Relaxed structures from a DFT study of Cu at the Σ7 (321)[-111] symmetric tilt grain boundary in fcc Al

They can include metastable forms and reference structures, such as a clean host or a free molecule. Learned potentials proposed many of the starting structures, and made any amorphous part.

A bicrystal and its third vector (Al208), relaxed in r2SCAN:
208
Lattice="9.2253 -4.3147 0 9.2253 8.6294 0 0 0 28.3933" pbc="T T T"
Al 3.13 0.006 0.48
Al 10.049 0.006 0.48
Al 7.743 4.321 0.48
Al 14.662 4.321 0.48
Al 10.172 -2.699 0.65
Al 7.866 1.616 0.65
Al 14.785 1.616 0.65
Al 12.479 5.931 0.65
Al 7.649 -1.263 1.028
Al 5.343 3.052 1.028
Al 12.262 3.052 1.028
Al 9.955 7.366 1.028
Al 5.498 0.35 1.937
Al 12.417 0.35 1.937
Al 10.111 4.665 1.937
Al 17.03 4.665 1.937
Al 5.492 -2.401 2.391
Al 3.186 1.914 2.391
Al 10.105 1.914 2.391
Al 7.799 6.229 2.391
Al 3.172 -0.96 2.957
Al 10.091 -0.96 2.957
Al 7.784 3.354 2.957
Al 14.703 3.354 2.957
Al 0.9 0.603 3.389
Al 7.819 0.603 3.389
Al 5.513 4.918 3.389
Al 12.432 4.918 3.389
Al 7.8 -2.126 3.966
Al 5.494 2.189 3.966
Al 12.413 2.189 3.966
Al 10.106 6.503 3.966
Al 5.497 -0.593 4.539
Al 12.416 -0.593 4.539
Al 10.11 3.722 4.539
Al 17.029 3.722 4.539
Al 3.19 0.943 5.033
Al 10.109 0.943 5.033
Al 7.803 5.258 5.033
Al 14.722 5.258 5.033
Al 10.106 -1.844 5.579
Al 7.8 2.471 5.579
Al 14.719 2.471 5.579
Al 12.413 6.786 5.579
Al 0.892 -0.284 6.097
Al 7.811 -0.284 6.097
Al 5.504 4.03 6.097
Al 12.423 4.03 6.097
Al 7.801 -3.061 6.639
Al 5.494 1.254 6.639
Al 12.413 1.254 6.639
Al 10.107 5.569 6.639
Al 5.505 -1.516 7.164
Al 3.199 2.799 7.164
Al 10.118 2.799 7.164
Al 7.812 7.114 7.164
Al 3.194 0.022 7.705
Al 10.113 0.022 7.705
Al 7.807 4.337 7.705
Al 14.726 4.337 7.705
Al 10.112 -2.756 8.228
Al 7.806 1.559 8.228
Al 14.725 1.559 8.228
Al 12.419 5.873 8.228
Al 7.822 -1.214 8.762
Al 5.515 3.101 8.762
Al 12.434 3.101 8.762
Al 10.128 7.415 8.762
Al 5.497 0.321 9.308
Al 12.416 0.321 9.308
Al 10.11 4.636 9.308
Al 17.029 4.636 9.308
Al 5.505 -2.415 9.803
Al 3.199 1.9 9.803
Al 10.118 1.9 9.803
Al 7.812 6.215 9.803
Al 3.223 -0.907 10.382
Al 10.142 -0.907 10.382
Al 7.836 3.408 10.382
Al 14.755 3.408 10.382
Al 0.873 0.617 10.858
Al 7.792 0.617 10.858
Al 5.486 4.931 10.858
Al 12.405 4.931 10.858
Al 7.814 -2.136 11.41
Al 5.508 2.178 11.41
Al 12.427 2.178 11.41
Al 10.12 6.493 11.41
Al 5.492 -0.519 12.17
Al 12.411 -0.519 12.17
Al 10.104 3.796 12.17
Al 17.023 3.796 12.17
Al 3.204 1.053 12.38
Al 10.122 1.053 12.38
Al 7.816 5.368 12.38
Al 14.735 5.368 12.38
Al 10.077 -2 13.03
Al 7.77 2.315 13.03
Al 14.689 2.315 13.03
Al 12.383 6.63 13.03
Al 1.056 -0.354 13.501
Al 7.975 -0.354 13.501
Al 5.669 3.961 13.501
Al 12.588 3.961 13.501
Al 3.789 -0.006 14.677
Al 10.708 -0.006 14.677
Al 8.401 4.308 14.677
Al 15.32 4.308 14.677
Al 5.972 -1.616 14.847
Al 3.666 2.699 14.847
Al 10.585 2.699 14.847
Al 8.278 7.014 14.847
Al 8.495 -3.052 15.225
Al 6.189 1.263 15.225
Al 13.108 1.263 15.225
Al 10.802 5.578 15.225
Al 1.421 -0.35 16.134
Al 8.34 -0.35 16.134
Al 6.033 3.965 16.134
Al 12.952 3.965 16.134
Al 10.652 -1.914 16.588
Al 8.345 2.401 16.588
Al 15.264 2.401 16.588
Al 12.958 6.715 16.588
Al 3.747 0.96 17.154
Al 10.666 0.96 17.154
Al 8.36 5.275 17.154
Al 15.279 5.275 17.154
Al 6.019 -0.603 17.586
Al 12.938 -0.603 17.586
Al 10.631 3.711 17.586
Al 17.55 3.711 17.586
Al 8.344 -2.189 18.163
Al 6.038 2.126 18.163
Al 12.957 2.126 18.163
Al 10.65 6.441 18.163
Al 1.422 0.593 18.736
Al 8.341 0.593 18.736
Al 6.034 4.907 18.736
Al 12.953 4.907 18.736
Al 3.729 -0.943 19.23
Al 10.648 -0.943 19.23
Al 8.342 3.371 19.23
Al 15.261 3.371 19.23
Al 6.038 -2.471 19.776
Al 3.732 1.844 19.776
Al 10.651 1.844 19.776
Al 8.344 6.158 19.776
Al 6.027 0.284 20.294
Al 12.946 0.284 20.294
Al 10.64 4.599 20.294
Al 17.559 4.599 20.294
Al 8.344 -1.254 20.835
Al 6.037 3.061 20.835
Al 12.956 3.061 20.835
Al 10.65 7.375 20.835
Al 10.639 -2.799 21.361
Al 8.333 1.516 21.361
Al 15.252 1.516 21.361
Al 12.945 5.83 21.361
Al 3.725 -0.022 21.901
Al 10.644 -0.022 21.901
Al 8.337 4.293 21.901
Al 15.256 4.293 21.901
Al 6.032 -1.559 22.425
Al 3.726 2.756 22.425
Al 10.645 2.756 22.425
Al 8.338 7.071 22.425
Al 8.323 -3.101 22.959
Al 6.016 1.214 22.959
Al 12.935 1.214 22.959
Al 10.629 5.529 22.959
Al 1.422 -0.321 23.505
Al 8.34 -0.321 23.505
Al 6.034 3.993 23.505
Al 12.953 3.993 23.505
Al 10.639 -1.9 23.999
Al 8.332 2.415 23.999
Al 15.251 2.415 23.999
Al 12.945 6.73 23.999
Al 3.696 0.907 24.579
Al 10.615 0.907 24.579
Al 8.308 5.222 24.579
Al 15.227 5.222 24.579
Al 6.046 -0.617 25.055
Al 12.965 -0.617 25.055
Al 10.659 3.698 25.055
Al 17.578 3.698 25.055
Al 8.33 -2.178 25.607
Al 6.024 2.136 25.607
Al 12.943 2.136 25.607
Al 10.637 6.451 25.607
Al 1.427 0.519 26.367
Al 8.346 0.519 26.367
Al 6.04 4.834 26.367
Al 12.959 4.834 26.367
Al 3.715 -1.053 26.577
Al 10.634 -1.053 26.577
Al 8.328 3.262 26.577
Al 15.247 3.262 26.577
Al 6.068 -2.315 27.227
Al 3.761 2 27.227
Al 10.68 2 27.227
Al 8.374 6.315 27.227
Al 5.863 0.354 27.697
Al 12.782 0.354 27.697
Al 10.476 4.669 27.697
Al 17.395 4.669 27.697

A bicrystal and its third vector (Al52), relaxed in r2SCAN:
{"group": "P2_1", "cell": {"a": 4.892, "b": 28.376, "c": 6.316, "beta": 104.96}, "sites": [["Al", "2a", 0.0469, 0.7286, 0.0397], ["Al", "2a", 0.047, 0.8607, 0.538], ["Al", "2a", 0.0476, 0.5977, 0.5396], ["Al", "2a", 0.0477, 0.9834, 0.0469], ["Al", "2a", 0.095, 0.2663, 0.3885], ["Al", "2a", 0.0987, 0.1341, 0.8918], ["Al", "2a", 0.104, 0.3961, 0.8838], ["Al", "2a", 0.1877, 0.691, 0.4668], ["Al", "2a", 0.1886, 0.823, 0.9673], ["Al", "2a", 0.1998, 0.9634, 0.4909], ["Al", "2a", 0.2062, 0.5638, 0.959], ["Al", "2a", 0.2385, 0.1718, 0.3161], ["Al", "2a", 0.2387, 0.432, 0.3216], ["Al", "2a", 0.2409, 0.3035, 0.8167], ["Al", "2a", 0.2578, 0.0411, 0.7982], ["Al", "2a", 0.2998, 0.5245, 0.3767], ["Al", "2a", 0.332, 0.7853, 0.3954], ["Al", "2a", 0.3373, 0.9163, 0.8923], ["Al", "2a", 0.3379, 0.6545, 0.8944], ["Al", "2a", 0.3681, 0.0713, 0.2504], ["Al", "2a", 0.382, 0.3406, 0.247], ["Al", "2a", 0.3821, 0.2101, 0.7457], ["Al", "2a", 0.3872, 0.4771, 0.7622], ["Al", "2a", 0.4662, 0.8808, 0.3237], ["Al", "2a", 0.4755, 0.7476, 0.8241], ["Al", "2a", 0.4759, 0.6173, 0.3296]]}
